Relaxed surfaces of SrMoO3 (Pnma)

Miller indices refer to the conventional cell with roughly a = 5.6 Å, b = 7.9 Å, c = 5.6 Å. A slab's termination, or an adsorbate's site, needn't be the most stable one. Unless it was free, the lattice is the bulk crystal's, which may come from another functional.

A (010) slab (8 Mo, 24 O and 8 Sr atoms), relaxed in r2SCAN with the first 20 atoms held:
40
Lattice="5.6641 0 0 0 5.677 0 0 0 29.3004" pbc="T T F"
O 4.257 4.248 6.535
O 1.424 4.268 6.535
Mo 2.849 2.862 6.64
Mo 0.017 5.653 6.64
O 1.432 1.421 6.697
O 4.264 1.418 6.697
Sr 2.857 0.011 8.424
Sr 0.025 2.827 8.424
O 2.8 3.035 8.566
O 5.632 5.481 8.566
O 1.486 1.35 10.38
O 4.318 1.489 10.38
Mo 0 0 10.525
Mo 2.832 2.839 10.525
O 1.347 4.188 10.669
O 4.179 4.327 10.669
O 0.008 0.194 12.49
O 2.84 2.645 12.49
Sr 5.626 2.852 12.49
Sr 2.793 5.663 12.49
O 1.357 4.191 14.321
O 4.189 4.325 14.321
Mo 0.004 0 14.468
Mo 2.836 2.839 14.468
O 1.48 1.351 14.601
O 4.312 1.488 14.601
Sr 2.883 0.017 16.381
Sr 0.051 2.822 16.381
O 2.816 3.029 16.433
O 5.648 5.487 16.433
O 1.549 1.302 18.257
O 4.381 1.536 18.256
Mo 2.823 2.853 18.425
Mo 5.655 5.662 18.425
O 1.272 4.141 18.549
O 4.104 4.374 18.549
Sr 2.756 0.092 20.137
Sr 5.588 2.747 20.137
O 0.028 0.223 20.383
O 2.861 2.616 20.383

A (010) slab with H added as an adsorbate (1 H, 16 Mo, 48 O and 16 Sr atoms, net moment 0.1 μB), relaxed in r2SCAN with the first 40 atoms held:
81
Lattice="5.6641 5.677 0 -5.6641 5.677 0 0 0 29.3004" pbc="T T F"
O 0.029 0.222 6.418
O 0.029 5.899 6.418
O -2.802 8.293 6.418
O 2.862 8.293 6.418
Sr -0.06 2.744 6.666
Sr -2.892 5.772 6.666
Sr 2.772 5.772 6.666
Sr -0.06 8.421 6.666
O 1.299 4.163 8.256
O -1.533 4.352 8.256
O 4.132 4.352 8.256
O 1.299 9.84 8.256
Mo -2.835 2.854 8.379
Mo 2.829 2.854 8.379
Mo -0.003 5.661 8.379
Mo -0.003 11.338 8.379
O -1.303 1.513 8.542
O -4.135 7.002 8.542
O 1.529 7.002 8.542
O -1.303 7.19 8.542
Sr 0.039 2.825 10.38
O -2.84 3.032 10.38
O 2.824 3.032 10.38
O -0.008 5.483 10.38
Sr -2.793 5.691 10.38
Sr 2.871 5.691 10.38
Sr 0.039 8.502 10.38
O -0.008 11.16 10.38
O -1.347 1.489 12.201
O -4.179 7.027 12.201
O 1.486 7.027 12.201
O -1.347 7.166 12.201
Mo 0 0 12.345
Mo -2.832 2.839 12.345
Mo 2.832 2.839 12.345
Mo 0 5.677 12.345
O 1.347 4.188 12.49
O -1.486 4.327 12.49
O 4.179 4.327 12.49
O 1.347 9.865 12.49
O 0 0.184 14.324
Sr -0.028 2.853 14.337
Sr -2.863 5.665 14.34
Sr 2.799 5.66 14.337
O 0 5.853 14.322
O -2.835 8.33 14.316
O 2.833 8.336 14.326
Sr -0.037 8.53 14.339
O 1.352 4.201 16.135
O -1.48 4.309 16.142
O 4.183 4.309 16.121
O 1.348 9.882 16.135
Mo -0.002 0.005 16.269
Mo 0.002 5.684 16.269
Mo -2.832 8.508 16.291
Mo 2.832 8.509 16.274
O -1.349 1.479 16.394
O -4.181 7.033 16.388
O 1.485 7.034 16.388
O -1.349 7.154 16.376
O -2.862 3.004 18.219
O 2.837 2.991 18.175
O -0.012 5.53 18.23
O -0.026 11.194 18.223
Sr 0.06 2.836 18.4
Sr 2.845 5.643 18.399
Sr -2.814 5.725 18.404
Sr -0.028 8.507 18.402
O -1.4 1.411 20.088
Mo -2.822 2.856 20.138
O -4.245 7.097 20.112
O -1.398 7.092 20.138
O 1.423 7.093 20.098
Mo 0.014 11.337 20.144
O -4.252 4.274 20.223
O -1.403 4.255 20.222
Mo 0.007 5.66 20.155
Mo 2.846 2.865 20.348
O 1.423 4.268 20.266
O -1.411 9.934 20.271
H -2.834 8.396 22.053

A (010) slab with CH3 added as an adsorbate (1 C, 3 H, 16 Mo, 48 O and 16 Sr atoms), relaxed in r2SCAN with the first 40 atoms held:
84
Lattice="5.6641 5.677 0 -5.6641 5.677 0 0 0 29.3004" pbc="T T F"
O 0.029 0.222 6.418
O 0.029 5.899 6.418
O -2.802 8.293 6.418
O 2.862 8.293 6.418
Sr -0.06 2.744 6.666
Sr -2.892 5.772 6.666
Sr 2.772 5.772 6.666
Sr -0.06 8.421 6.666
O 1.299 4.163 8.256
O -1.533 4.352 8.256
O 4.132 4.352 8.256
O 1.299 9.84 8.256
Mo -2.835 2.854 8.379
Mo 2.829 2.854 8.379
Mo -0.003 5.661 8.379
Mo -0.003 11.338 8.379
O -1.303 1.513 8.542
O -4.135 7.002 8.542
O 1.529 7.002 8.542
O -1.303 7.19 8.542
Sr 0.039 2.825 10.38
O -2.84 3.032 10.38
O 2.824 3.032 10.38
O -0.008 5.483 10.38
Sr -2.793 5.691 10.38
Sr 2.871 5.691 10.38
Sr 0.039 8.502 10.38
O -0.008 11.16 10.38
O -1.347 1.489 12.201
O -4.179 7.027 12.201
O 1.486 7.027 12.201
O -1.347 7.166 12.201
Mo 0 0 12.345
Mo -2.832 2.839 12.345
Mo 2.832 2.839 12.345
Mo 0 5.677 12.345
O 1.347 4.188 12.49
O -1.486 4.327 12.49
O 4.179 4.327 12.49
O 1.347 9.865 12.49
O -0.006 0.189 14.317
Sr -0.031 2.849 14.34
Sr -2.871 5.663 14.338
Sr 2.806 5.663 14.337
O 0 5.858 14.324
O -2.832 8.34 14.322
O 2.83 8.329 14.324
Sr -0.031 8.534 14.338
O 1.357 4.213 16.141
O -1.48 4.304 16.133
O 4.189 4.311 16.14
O 1.355 9.889 16.12
Mo -0.002 0.009 16.298
Mo -0.002 5.684 16.272
Mo -2.832 8.51 16.268
Mo 2.828 8.511 16.269
O -1.359 1.477 16.397
O -4.191 7.046 16.378
O 1.475 7.043 16.396
O -1.356 7.152 16.388
O -2.866 3.007 18.222
O 2.818 2.987 18.23
O -0.034 5.506 18.221
O 0.01 11.198 18.181
Sr 0.016 2.796 18.403
Sr -2.857 5.688 18.401
Sr 2.88 5.679 18.397
Sr 0.008 8.544 18.396
Mo -2.825 2.857 20.141
Mo 0.005 5.66 20.143
O -4.236 7.095 20.131
O -1.416 7.103 20.101
O 1.432 7.108 20.089
O 4.25 7.091 20.094
Mo 2.835 2.857 20.156
O -1.428 4.237 20.23
O 1.428 4.255 20.229
O -4.253 4.263 20.268
O -1.408 9.929 20.259
Mo 0.01 11.33 20.337
C -0.032 0.206 22.459
H 0.074 1.261 22.729
H -4.878 5.326 22.926
H 4.687 5.515 22.868
